Relaxed point defects in Ni3V2O8 (Cmce)

Each is one defect in a periodic cell, named by the atoms that it adds and removes. Nearby atoms may have rearranged, and its site needn't be the most stable one. Unless it was free, the lattice is the bulk crystal's, which may come from another functional.

One O vacancy (Ni18O47V12, net moment 12 μB), relaxed in r2SCAN+U:
77
Lattice="5.9194 0 8.2378 2.9597 5.7011 -8.2378 -2.9597 5.7011 8.2378" pbc="T T T"
O 2.974 5.705 -6.233
V 2.954 4.297 -5.12
O 1.583 7.018 -4.167
O 1.573 4.33 -4.135
V 2.917 7.086 -3.117
Ni 1.49 4.201 -2.069
Ni 4.449 4.226 -2.078
O 5.902 5.742 -2.148
O 2.959 5.66 -2.007
O 2.977 2.855 -1.919
V 5.926 7.122 -1.001
O 1.587 1.348 -0.025
O 1.397 4.329 -0.011
O 4.548 4.336 -0.023
Ni 2.969 5.685 -0.006
O 1.4 7.049 -0.007
O 4.546 7.049 -0.012
O 1.59 10.041 -0.028
V 0.018 4.267 0.976
V 5.936 4.282 0.953
O 0.038 2.819 1.905
O 2.972 8.531 1.877
O 2.973 5.68 2.016
Ni 1.495 7.176 2.042
Ni 4.455 7.181 2.04
Ni 7.415 7.188 2.027
Ni 1.509 1.442 2.072
O 0.019 5.688 2.078
O 5.933 5.69 2.066
O 0.024 8.542 2.218
O 5.934 8.532 2.197
O 2.956 2.8 2.255
V 2.97 4.274 3.134
Ni 2.946 0.034 4.064
O 4.541 1.352 4.092
O 1.587 4.334 4.122
O 4.355 4.342 4.114
Ni 0.012 5.696 4.102
Ni 5.93 5.694 4.097
O 1.59 7.055 4.094
O 4.357 7.051 4.091
O 4.564 10.04 4.099
O 1.368 10.154 4.116
V 2.975 7.119 5.078
O 0.03 2.854 5.98
O 5.926 2.856 5.994
O 2.971 8.579 5.976
O 0.016 5.698 6.126
O 5.931 5.698 6.129
Ni 4.45 9.925 6.139
Ni -1.461 4.213 6.155
Ni 1.495 4.229 6.17
Ni 4.455 4.217 6.168
O 2.976 5.712 6.197
O 2.964 2.871 6.32
O 5.933 8.563 6.326
V 0.015 7.111 7.24
V 5.939 7.112 7.239
O 4.357 1.356 8.213
O 1.4 4.344 8.215
O 4.554 4.332 8.226
Ni -2.944 5.705 8.21
Ni 2.98 5.7 8.224
O 1.398 7.052 8.231
O 4.556 7.05 8.227
O 4.354 10.058 8.194
V 0.013 4.277 9.196
O 2.98 8.537 10.109
O 2.977 5.698 10.245
O 0.008 5.691 10.308
Ni 1.5 7.178 10.279
Ni 4.459 7.183 10.279
V 2.982 4.279 11.356
O 4.367 4.338 12.344
O 4.355 7.05 12.328
V 2.968 7.112 13.311
O 2.97 5.7 14.424
